Relaxed structures: amorphous Al0.7Zn0.3O0.98N0.25 on GaN

The learned potential PET-MAD made the insulator by melting and quenching. DFT then relaxed each cell, the stacks only partly.

A periodic stack with two interfaces, and hydrogen caps where the channel is cut (Al44Ga120H18N138O67Zn19), relaxed in r2SCAN:
406
Lattice="9.5674 5.5237 0 -9.5674 5.5237 0 0 0 48.4483" pbc="T T T"
Ga -6.34 5.503 0.01
Ga 1.607 2.754 0.103
Ga 3.182 5.479 0.087
Ga 1.606 8.247 0.071
Ga -1.537 8.27 0.082
N -3.197 1.848 0.617
N -0.019 1.852 0.625
N -4.747 4.584 0.582
N -1.594 4.609 0.616
N 8 4.63 0.648
N -3.178 7.341 0.64
N -6.346 7.357 0.634
N 1.618 10.107 0.632
N 1.574 4.586 0.667
N 4.792 4.602 0.66
N 0.049 7.299 0.707
N 3.21 7.337 0.665
Ga -0.012 1.842 2.59
Ga -4.772 4.598 2.563
Ga -1.594 4.608 2.573
Ga 1.584 4.608 2.611
Ga 4.791 4.602 2.596
Ga 7.975 4.613 2.586
Ga -6.366 7.365 2.592
Ga -3.191 7.357 2.582
Ga 0.008 7.351 2.618
Ga 3.197 7.365 2.603
Ga 6.374 7.365 2.566
Ga 1.594 10.125 2.592
N 0 0 3.237
N -4.784 2.762 3.237
N -1.595 2.762 3.237
N 1.595 2.762 3.237
N 4.784 2.762 3.237
N -6.378 5.524 3.237
N -3.189 5.524 3.237
N 0 5.524 3.237
N 3.189 5.524 3.237
N 6.378 5.524 3.237
N -1.595 8.286 3.237
N 1.595 8.286 3.237
Ga 0 0 5.194
Ga -4.784 2.762 5.194
Ga -1.595 2.762 5.194
Ga 1.595 2.762 5.194
Ga 4.784 2.762 5.194
Ga -6.378 5.524 5.194
Ga -3.189 5.524 5.194
Ga 0 5.524 5.194
Ga 3.189 5.524 5.194
Ga 6.378 5.524 5.194
Ga -1.595 8.286 5.194
Ga 1.595 8.286 5.194
N -3.189 1.841 5.835
N 0 1.841 5.835
N 3.189 1.841 5.835
N -7.973 4.603 5.835
N -4.784 4.603 5.835
N -1.595 4.603 5.835
N 1.595 4.603 5.835
N 4.784 4.603 5.835
N 7.973 4.603 5.835
N -3.189 7.365 5.835
N 0 7.365 5.835
N 3.189 7.365 5.835
Ga -3.189 1.841 7.792
Ga 0 1.841 7.792
Ga 3.189 1.841 7.792
Ga -7.973 4.603 7.792
Ga -4.784 4.603 7.792
Ga -1.595 4.603 7.792
Ga 1.595 4.603 7.792
Ga 4.784 4.603 7.792
Ga 7.973 4.603 7.792
Ga -3.189 7.365 7.792
Ga 0 7.365 7.792
Ga 3.189 7.365 7.792
N 0 0 8.432
N -4.784 2.762 8.432
N -1.595 2.762 8.432
N 1.595 2.762 8.432
N 4.784 2.762 8.432
N -6.378 5.524 8.432
N -3.189 5.524 8.432
N 0 5.524 8.432
N 3.189 5.524 8.432
N 6.378 5.524 8.432
N -1.595 8.286 8.432
N 1.595 8.286 8.432
Ga 0 0 10.389
Ga -4.784 2.762 10.389
Ga -1.595 2.762 10.389
Ga 1.595 2.762 10.389
Ga 4.784 2.762 10.389
Ga -6.378 5.524 10.389
Ga -3.189 5.524 10.389
Ga 0 5.524 10.389
Ga 3.189 5.524 10.389
Ga 6.378 5.524 10.389
Ga -1.595 8.286 10.389
Ga 1.595 8.286 10.389
N -3.189 1.841 11.029
N 0 1.841 11.029
N 3.189 1.841 11.029
N -7.973 4.603 11.029
N -4.784 4.603 11.029
N -1.595 4.603 11.029
N 1.595 4.603 11.029
N 4.784 4.603 11.029
N 7.973 4.603 11.029
N -3.189 7.365 11.029
N 0 7.365 11.029
N 3.189 7.365 11.029
H -3.189 1.841 12.049
H 0 1.841 12.049
H 3.189 1.841 12.049
H -7.973 4.603 12.049
H -1.595 4.603 12.049
H 4.784 4.603 12.049
H -3.189 7.365 12.049
H 0 7.365 12.049
H 3.189 7.365 12.049
H -3.189 1.841 16.009
H 0 1.841 16.009
H 3.189 1.841 16.009
H -7.973 4.603 16.009
H -1.595 4.603 16.009
H 4.784 4.603 16.009
H -3.189 7.365 16.009
H 0 7.365 16.009
H 3.189 7.365 16.009
N -3.189 1.841 17.029
N 0 1.841 17.029
N 3.189 1.841 17.029
N -7.973 4.603 17.029
N -4.784 4.603 17.029
N -1.595 4.603 17.029
N 1.595 4.603 17.029
N 4.784 4.603 17.029
N 7.973 4.603 17.029
N -3.189 7.365 17.029
N 0 7.365 17.029
N 3.189 7.365 17.029
Ga 0 0 17.669
Ga -4.784 2.762 17.669
Ga -1.595 2.762 17.669
Ga 1.595 2.762 17.669
Ga 4.784 2.762 17.669
Ga -6.378 5.524 17.669
Ga -3.189 5.524 17.669
Ga 0 5.524 17.669
Ga 3.189 5.524 17.669
Ga 6.378 5.524 17.669
Ga -1.595 8.286 17.669
Ga 1.595 8.286 17.669
N 0 0 19.626
N -4.784 2.762 19.626
N -1.595 2.762 19.626
N 1.595 2.762 19.626
N 4.784 2.762 19.626
N -6.378 5.524 19.626
N -3.189 5.524 19.626
N 0 5.524 19.626
N 3.189 5.524 19.626
N 6.378 5.524 19.626
N -1.595 8.286 19.626
N 1.595 8.286 19.626
Ga -3.189 1.841 20.266
Ga 0 1.841 20.266
Ga 3.189 1.841 20.266
Ga -7.973 4.603 20.266
Ga -4.784 4.603 20.266
Ga -1.595 4.603 20.266
Ga 1.595 4.603 20.266
Ga 4.784 4.603 20.266
Ga 7.973 4.603 20.266
Ga -3.189 7.365 20.266
Ga 0 7.365 20.266
Ga 3.189 7.365 20.266
N -3.189 1.841 22.223
N 0 1.841 22.223
N 3.189 1.841 22.223
N -7.973 4.603 22.223
N -4.784 4.603 22.223
N -1.595 4.603 22.223
N 1.595 4.603 22.223
N 4.784 4.603 22.223
N 7.973 4.603 22.223
N -3.189 7.365 22.223
N 0 7.365 22.223
N 3.189 7.365 22.223
Ga 0 0 22.863
Ga -4.784 2.762 22.863
Ga -1.595 2.762 22.863
Ga 1.595 2.762 22.863
Ga 4.784 2.762 22.863
Ga -6.378 5.524 22.863
Ga -3.189 5.524 22.863
Ga 0 5.524 22.863
Ga 3.189 5.524 22.863
Ga 6.378 5.524 22.863
Ga -1.595 8.286 22.863
Ga 1.595 8.286 22.863
N 0 0 24.82
N -4.784 2.762 24.82
N -1.595 2.762 24.82
N 1.595 2.762 24.82
N 4.784 2.762 24.82
N -6.378 5.524 24.82
N -3.189 5.524 24.82
N 0 5.524 24.82
N 3.189 5.524 24.82
N 6.378 5.524 24.82
N -1.595 8.286 24.82
N 1.595 8.286 24.82
Ga -0.002 1.835 25.441
Ga -3.184 1.853 25.441
Ga -7.968 4.603 25.491
Ga -4.8 4.617 25.451
Ga -1.59 4.602 25.453
Ga 1.597 4.618 25.476
Ga 4.777 4.606 25.465
Ga -6.381 7.353 25.455
Ga -3.185 7.373 25.461
Ga -0.001 7.366 25.507
Ga 3.174 7.365 25.478
Ga -1.594 10.118 25.478
N -0.007 1.831 27.363
N -3.195 1.892 27.384
N -7.977 4.609 27.443
N -1.613 4.607 27.389
N 1.611 4.646 27.434
N 4.779 4.615 27.429
N -4.846 4.655 27.407
N -6.4 7.349 27.389
N -3.196 7.374 27.414
N 3.158 7.385 27.431
N 7.946 4.587 27.451
N -0.02 7.368 27.473
Ga -4.814 2.816 27.942
Ga 1.58 2.776 27.94
Ga -3.222 5.519 27.949
Ga -1.571 2.783 28.029
Ga 4.761 2.752 28.012
Ga 6.366 5.562 27.979
Ga -0.012 5.508 28.133
Ga 3.202 5.55 28.122
Ga -1.614 8.277 28.133
Ga 0.004 11.042 28.064
Ga -6.438 5.554 28.183
Ga 1.563 8.309 28.152
O 4.492 2.64 29.812
O 1.606 2.812 29.79
O -4.789 2.956 29.837
O -3.284 5.401 29.848
O 6.386 5.998 29.831
O -1.22 2.603 29.864
O -0.134 10.967 29.892
N -0.166 5.317 30.02
O 3.504 5.826 29.968
O -1.795 7.898 29.99
O 1.503 8.41 29.993
N -6.422 5.581 30.188
Al -1.491 0.923 30.5
Al -1.777 6.103 30.504
Al 4.89 6.807 30.461
Al 2.987 2.026 30.606
Al -4.744 4.648 30.602
Al 0.176 3.543 30.696
Zn 1.389 6.484 31.008
Al 1.77 9.937 30.998
Zn 4.74 3.906 31.268
Al -1.863 8.43 31.727
O 0.496 2.748 32.205
N 3.249 3.071 32.183
O 6.413 4.04 32.206
N 7.935 6.39 32.241
O -2.002 6.614 32.176
O 4.988 6.845 32.218
O -4.541 4.287 32.267
O 2.455 8.819 32.357
O -8.512 5.296 32.507
O -0.3 8.329 32.531
N 0.971 5.538 32.686
Al 4.137 8.425 32.807
Al -0.012 1.23 32.868
Al 6.444 5.789 32.921
Al -0.437 6.563 33.219
Zn -5.62 7.337 33.337
Al 2.171 4.286 33.391
Al 0.923 9.251 33.449
O 3.217 5.507 34.424
O -0.162 1.326 34.643
O 4.145 8.286 34.555
O 2.165 2.946 34.711
O 1.352 7.952 34.673
N 6.472 5.826 34.787
N -4.98 6.575 34.929
Zn -3.102 6.839 34.884
O -0.419 9.699 34.852
N -1.234 6.74 34.965
Al 2.869 7.117 35.148
Zn -4.709 4.615 35.211
Zn -3.263 2.136 35.303
Zn 4.86 4.96 35.415
Al 8.29 5.637 35.411
Al 0.766 2.354 35.716
Al -0.154 8.125 35.656
Al 3.406 2.217 35.869
N -3.086 3.879 35.946
Zn -1.398 4.978 35.919
O -0.006 3.74 36.373
O 4.264 3.56 36.549
O 2.02 1.45 36.72
O 2.958 7.178 36.869
O 8.368 6.181 37.026
O 0.309 8.293 37.303
Zn -2.862 3.584 37.819
Al 2.001 8.178 37.92
O -6.914 4.337 38.122
Zn 3.4 4.117 38.182
Zn 0.321 4.402 38.157
O -1.219 5.62 38.214
Al -7.612 6.046 38.267
Al -1.179 0.856 38.753
O -3.909 5.031 38.773
Zn -0.396 7.497 38.953
O -1.839 2.582 39.087
O 0.55 0.997 39.173
N 1.823 4.133 39.198
Al -5.582 4.895 39.32
O -6.289 6.499 39.313
O 4.847 4.09 39.414
Al -2.543 5.983 39.358
O 1.54 7.453 39.472
O -2.309 7.738 39.491
O 7.605 5.121 39.639
Al 6.531 3.822 39.936
Zn 1.575 2.457 40.23
Al -1.686 3.352 40.682
O -5.649 3.777 40.674
Zn 1.43 5.303 40.72
Zn 3.027 7.41 40.849
O -2.119 5.14 40.886
Al 4.109 4.137 41.038
O -0.036 3.311 41.254
O 5.791 3.75 41.617
N 3.284 5.647 41.658
O -2.736 2.568 41.822
O 3.007 2.867 41.772
O -7.222 5.694 42.202
Al -6.288 4.161 42.272
N 0.407 5.773 42.343
Al -1.416 5.887 42.407
O 2.051 8.465 42.369
O -1.888 7.59 42.503
Al -6.301 7.103 42.947
Zn -1.818 1.172 42.99
Al 0.14 3.817 43.023
Al -3.539 8.257 43.013
Al 0.855 0.548 43.205
Al 1.278 7.162 43.182
O -0.524 10.483 43.203
Al -3.264 3.433 43.276
O -4.649 6.99 43.338
O -0.089 2.012 43.391
Al 3.021 5.125 43.416
O -4.959 4.074 43.528
Al -1.132 8.855 43.562
N -1.747 4.541 43.785
O 1.599 4.127 44.145
O -3.136 1.934 44.232
O 4.335 4.453 44.257
O 2.562 6.639 44.336
O -7.43 6.657 44.35
O 0.127 7.88 44.333
N -2.696 9.021 44.494
Al 5.497 4.292 45.492
Zn -5.201 4.407 45.531
Al -1.644 4.611 45.679
Al 1.582 4.395 45.892
Al 3.119 7.076 45.946
Al 6.306 7.368 45.941
Zn -2.88 7.479 45.868
Al 1.779 1.054 46.03
Al 0.113 7.31 46.014
Zn -1.428 10.128 46.057
N 0 5.394 46.384
O -3.049 5.539 46.431
N 4.616 8.103 46.423
N 6.44 5.613 46.501
O 0.283 0.195 46.562
O 5.104 2.948 46.622
O -1.958 2.998 46.554
O -6.395 5.597 46.601
O 1.656 2.756 46.663
O 2.938 5.407 46.657
O 1.685 7.873 46.67
N -1.236 8.265 46.72
Ga -1.618 2.779 48.425
Ga -9.531 5.53 48.426
Ga -3.167 5.529 48.368
Ga -0.004 5.497 48.38
Ga 6.378 5.514 48.399
Ga -4.745 8.302 48.416
Ga 4.76 8.261 48.361

A periodic stack with two interfaces, and hydrogen caps where the channel is cut (Al44Ga120H18N138O67Zn19), relaxed in r2SCAN:
406
Lattice="9.5674 5.5237 0 -9.5674 5.5237 0 0 0 48.1166" pbc="T T T"
Ga -0.003 0.029 0.04
Ga -4.781 2.789 0.031
Ga 3.231 5.489 0.004
Ga 6.386 5.502 0.012
Ga -1.546 8.287 0.003
Ga 1.602 8.275 0.035
Ga -1.582 2.815 0.108
Ga 1.595 2.781 0.082
N -3.178 1.859 0.62
N -7.976 4.606 0.586
N -4.809 4.619 0.611
N 1.606 4.633 0.607
N -3.164 7.377 0.585
N 3.207 7.358 0.632
N -0.009 1.861 0.68
N -1.573 4.632 0.664
N 4.805 4.609 0.684
N -6.388 7.358 0.668
N 0.026 7.377 0.669
N -1.579 10.132 0.66
Ga -3.189 1.841 2.596
Ga -0.001 1.844 2.624
Ga -7.968 4.606 2.572
Ga -4.788 4.613 2.571
Ga -1.59 4.617 2.591
Ga 1.592 4.615 2.574
Ga 4.785 4.599 2.601
Ga -6.373 7.363 2.591
Ga -3.187 7.368 2.555
Ga 0 7.363 2.595
Ga 3.191 7.361 2.593
Ga -1.595 10.123 2.599
N 0 0 3.237
N -4.784 2.762 3.237
N -1.595 2.762 3.237
N 1.595 2.762 3.237
N 4.784 2.762 3.237
N -6.378 5.524 3.237
N -3.189 5.524 3.237
N 0 5.524 3.237
N 3.189 5.524 3.237
N 6.378 5.524 3.237
N -1.595 8.286 3.237
N 1.595 8.286 3.237
Ga 0 0 5.194
Ga -4.784 2.762 5.194
Ga -1.595 2.762 5.194
Ga 1.595 2.762 5.194
Ga 4.784 2.762 5.194
Ga -6.378 5.524 5.194
Ga -3.189 5.524 5.194
Ga 0 5.524 5.194
Ga 3.189 5.524 5.194
Ga 6.378 5.524 5.194
Ga -1.595 8.286 5.194
Ga 1.595 8.286 5.194
N -3.189 1.841 5.835
N 0 1.841 5.835
N 3.189 1.841 5.835
N -7.973 4.603 5.835
N -4.784 4.603 5.835
N -1.595 4.603 5.835
N 1.595 4.603 5.835
N 4.784 4.603 5.835
N 7.973 4.603 5.835
N -3.189 7.365 5.835
N 0 7.365 5.835
N 3.189 7.365 5.835
Ga -3.189 1.841 7.792
Ga 0 1.841 7.792
Ga 3.189 1.841 7.792
Ga -7.973 4.603 7.792
Ga -4.784 4.603 7.792
Ga -1.595 4.603 7.792
Ga 1.595 4.603 7.792
Ga 4.784 4.603 7.792
Ga 7.973 4.603 7.792
Ga -3.189 7.365 7.792
Ga 0 7.365 7.792
Ga 3.189 7.365 7.792
N 0 0 8.432
N -4.784 2.762 8.432
N -1.595 2.762 8.432
N 1.595 2.762 8.432
N 4.784 2.762 8.432
N -6.378 5.524 8.432
N -3.189 5.524 8.432
N 0 5.524 8.432
N 3.189 5.524 8.432
N 6.378 5.524 8.432
N -1.595 8.286 8.432
N 1.595 8.286 8.432
Ga 0 0 10.389
Ga -4.784 2.762 10.389
Ga -1.595 2.762 10.389
Ga 1.595 2.762 10.389
Ga 4.784 2.762 10.389
Ga -6.378 5.524 10.389
Ga -3.189 5.524 10.389
Ga 0 5.524 10.389
Ga 3.189 5.524 10.389
Ga 6.378 5.524 10.389
Ga -1.595 8.286 10.389
Ga 1.595 8.286 10.389
N -3.189 1.841 11.029
N 0 1.841 11.029
N 3.189 1.841 11.029
N -7.973 4.603 11.029
N -4.784 4.603 11.029
N -1.595 4.603 11.029
N 1.595 4.603 11.029
N 4.784 4.603 11.029
N 7.973 4.603 11.029
N -3.189 7.365 11.029
N 0 7.365 11.029
N 3.189 7.365 11.029
H -3.189 1.841 12.049
H 0 1.841 12.049
H 3.189 1.841 12.049
H -7.973 4.603 12.049
H -1.595 4.603 12.049
H 4.784 4.603 12.049
H -3.189 7.365 12.049
H 0 7.365 12.049
H 3.189 7.365 12.049
H -3.189 1.841 16.009
H 0 1.841 16.009
H 3.189 1.841 16.009
H -7.973 4.603 16.009
H -1.595 4.603 16.009
H 4.784 4.603 16.009
H -3.189 7.365 16.009
H 0 7.365 16.009
H 3.189 7.365 16.009
N -3.189 1.841 17.029
N 0 1.841 17.029
N 3.189 1.841 17.029
N -7.973 4.603 17.029
N -4.784 4.603 17.029
N -1.595 4.603 17.029
N 1.595 4.603 17.029
N 4.784 4.603 17.029
N 7.973 4.603 17.029
N -3.189 7.365 17.029
N 0 7.365 17.029
N 3.189 7.365 17.029
Ga 0 0 17.669
Ga -4.784 2.762 17.669
Ga -1.595 2.762 17.669
Ga 1.595 2.762 17.669
Ga 4.784 2.762 17.669
Ga -6.378 5.524 17.669
Ga -3.189 5.524 17.669
Ga 0 5.524 17.669
Ga 3.189 5.524 17.669
Ga 6.378 5.524 17.669
Ga -1.595 8.286 17.669
Ga 1.595 8.286 17.669
N 0 0 19.626
N -4.784 2.762 19.626
N -1.595 2.762 19.626
N 1.595 2.762 19.626
N 4.784 2.762 19.626
N -6.378 5.524 19.626
N -3.189 5.524 19.626
N 0 5.524 19.626
N 3.189 5.524 19.626
N 6.378 5.524 19.626
N -1.595 8.286 19.626
N 1.595 8.286 19.626
Ga -3.189 1.841 20.266
Ga 0 1.841 20.266
Ga 3.189 1.841 20.266
Ga -7.973 4.603 20.266
Ga -4.784 4.603 20.266
Ga -1.595 4.603 20.266
Ga 1.595 4.603 20.266
Ga 4.784 4.603 20.266
Ga 7.973 4.603 20.266
Ga -3.189 7.365 20.266
Ga 0 7.365 20.266
Ga 3.189 7.365 20.266
N -3.189 1.841 22.223
N 0 1.841 22.223
N 3.189 1.841 22.223
N -7.973 4.603 22.223
N -4.784 4.603 22.223
N -1.595 4.603 22.223
N 1.595 4.603 22.223
N 4.784 4.603 22.223
N 7.973 4.603 22.223
N -3.189 7.365 22.223
N 0 7.365 22.223
N 3.189 7.365 22.223
Ga 0 0 22.863
Ga -4.784 2.762 22.863
Ga -1.595 2.762 22.863
Ga 1.595 2.762 22.863
Ga 4.784 2.762 22.863
Ga -6.378 5.524 22.863
Ga -3.189 5.524 22.863
Ga 0 5.524 22.863
Ga 3.189 5.524 22.863
Ga 6.378 5.524 22.863
Ga -1.595 8.286 22.863
Ga 1.595 8.286 22.863
N 0 0 24.82
N -4.784 2.762 24.82
N -1.595 2.762 24.82
N 1.595 2.762 24.82
N 4.784 2.762 24.82
N -6.378 5.524 24.82
N -3.189 5.524 24.82
N 0 5.524 24.82
N 3.189 5.524 24.82
N 6.378 5.524 24.82
N -1.595 8.286 24.82
N 1.595 8.286 24.82
Ga 0.008 1.828 25.425
Ga 3.185 1.853 25.42
Ga -4.794 4.604 25.442
Ga 3.18 7.371 25.436
Ga 6.376 7.355 25.436
Ga -7.972 4.602 25.462
Ga -1.583 4.609 25.488
Ga 1.58 4.61 25.497
Ga 4.786 4.621 25.488
Ga -3.188 7.365 25.47
Ga 0.004 7.352 25.549
Ga -1.59 10.114 25.496
N 0.012 1.778 27.335
N 3.177 1.907 27.338
N 3.16 7.387 27.346
N -7.948 4.608 27.4
N -4.839 4.594 27.382
N -3.214 7.338 27.428
N 6.361 7.334 27.368
N -1.595 4.585 27.458
N 1.55 4.605 27.458
N 4.789 4.663 27.476
N -1.578 10.058 27.465
N 0.014 7.318 27.597
Ga -1.598 2.696 27.93
Ga 4.762 8.253 27.946
Ga 1.547 2.741 27.989
Ga 4.761 2.795 27.979
Ga -3.23 5.469 28.011
Ga -6.385 5.616 27.986
Ga 3.136 5.575 28.043
Ga 6.431 5.54 28.116
Ga 1.63 8.314 28.113
Ga 0.033 11.008 28.058
Ga -1.621 8.208 28.174
Ga -0.025 5.441 28.344
O -1.4 2.263 29.68
O 4.62 2.825 29.845
O -3.558 5.204 29.812
O -6.649 6.149 29.782
O 2.808 6.08 29.775
O 4.765 8.062 29.794
O 1.405 2.772 29.855
O 6.861 5.419 29.949
O 2.023 8.714 29.931
O 0.228 10.872 29.931
O -1.961 7.816 30.015
N -0.231 5.111 30.34
Al -7.609 4.874 30.623
Al 2.996 2.324 30.698
Al -0.228 3.153 30.675
Zn 6.353 3.763 30.711
Al 8.343 6.146 30.718
Al 3.258 7.561 30.674
Al -4.195 3.859 30.781
Zn -4.135 6.706 30.801
Zn 1.648 5.232 31.053
Al -1.122 6.62 31.17
O -5.778 4.349 31.428
O 2.666 3.779 31.756
N -0.597 1.866 32.014
O -3.05 3.445 31.961
O 0.03 7.536 32.084
O -7.771 5.634 32.274
O -2.599 6.378 32.264
O 3.406 6.947 32.267
N -5.373 7.251 32.322
O 8.391 4.857 32.38
O 5.777 3.785 32.601
Al -5.998 5.536 32.748
Al 3.975 3.591 32.865
Al -2.169 2.3 32.987
Al 0.225 0.499 33.093
Al -0.417 8.803 33.143
Al -3.461 7.578 33.298
Zn -3.07 4.763 33.48
N 6.237 6.48 33.571
Al 4.309 6.534 33.712
Al 6.993 4.816 33.771
O -1.954 8.41 33.943
O -4.921 4.974 33.972
O 3.819 4.767 34.141
O 0.475 9.875 34.194
O -1.877 3.515 34.282
O -0.131 1.217 34.659
O -3.993 7.473 34.977
N 4.186 7.494 35.328
Zn -0.584 2.915 35.538
Zn 6.1 7.141 35.492
Zn -5.134 3.882 35.561
Al -0.221 10.731 35.634
Zn 2.716 4.293 35.696
N 7.498 4.652 35.736
Al -2.608 8.371 35.894
O 2.855 2.378 36.158
Al -5.122 7.072 36.385
O -1.402 7.192 36.518
O 1.579 8.272 36.496
N 1.83 5.659 36.625
Al 3.004 7.128 36.721
O -2.195 1.885 36.813
N -5.359 5.263 36.921
Al 0.423 7.028 36.88
Zn -7.21 4.457 37.009
N -8.814 5.649 37.104
Al 1.454 1.874 37.228
N 0.207 3.291 37.315
O -4.042 8.284 37.264
Zn 7.366 5.575 37.531
Al -1.582 3.128 37.918
O -2.508 4.626 37.923
Al 1.054 4.829 38.133
Al -1.776 6.21 38.084
O 3.626 7.386 38.309
N -0.007 6.324 38.534
Zn -4.666 4.441 38.553
O 2.141 1.484 38.813
Al -8.351 5.474 38.967
Al -3.674 8.617 38.993
O 6.906 4.539 39.09
O 2.126 9.551 39.146
O -2.696 7.157 39.201
O -1.773 2.319 39.41
O 1.86 4.403 39.651
Al 3.031 8.149 39.769
O 9.371 5.572 39.896
Zn 2.803 2.692 40.214
N -4.918 3.54 40.323
Zn -0.051 7.334 40.261
Zn -0.267 1.965 40.486
N 4.765 2.822 40.527
Al 7.969 4.821 40.525
Zn -3.208 2.727 40.555
Zn -3.886 6.646 40.655
Al 1.461 5.326 41.123
N 1.971 7.193 41.102
O -0.273 5.571 41.307
O -1.097 8.786 41.281
O 1.371 1.921 41.382
O -2.992 5.453 41.716
O 7.317 5.953 41.66
O -1.596 2.988 41.899
Zn -5.338 4.32 42.008
Al -1.461 4.698 42.145
Zn 5.192 3.364 42.352
N 1.874 4.35 42.66
Al 1.793 7.943 42.791
Al -1.759 1.517 42.928
Al 1.443 2.578 42.964
Al -1.312 8.647 43.028
O 2.498 9.509 42.997
O -2.887 7.796 43.307
Al -3.285 6.063 43.392
Al 3.089 5.267 43.474
O -4.861 5.43 43.52
O 0.18 7.814 43.749
O -0.133 1.982 43.849
O 4.642 4.59 43.824
O -1.837 5.087 43.878
O -1.373 10.147 43.91
O 2.603 1.794 44.027
O -3.041 1.894 44
O 2.877 6.944 43.952
Zn -6.625 5.303 44.279
Al 0.119 7.416 45.516
Al -0.041 1.914 45.588
Al 4.904 4.543 45.591
Al 8.053 4.695 45.596
Al -1.623 4.802 45.585
Al 3.244 7.284 45.641
Al 6.361 7.332 45.649
Al 3.055 2.005 45.687
O -1.581 2.814 46.218
N 4.485 2.935 46.249
N 6.438 5.493 46.204
O 3.509 5.623 46.226
N -0.19 5.74 46.165
O -6.538 5.816 46.223
O 4.781 8.003 46.249
O -0.291 0.301 46.298
O 1.416 2.587 46.338
O -3.138 5.193 46.294
O 1.728 7.972 46.265
O -1.077 8.601 46.29
Ga -6.386 5.546 48.032
Ga 0.007 5.562 48.005
Ga 4.777 2.761 48.058
Ga -3.192 5.527 48.051
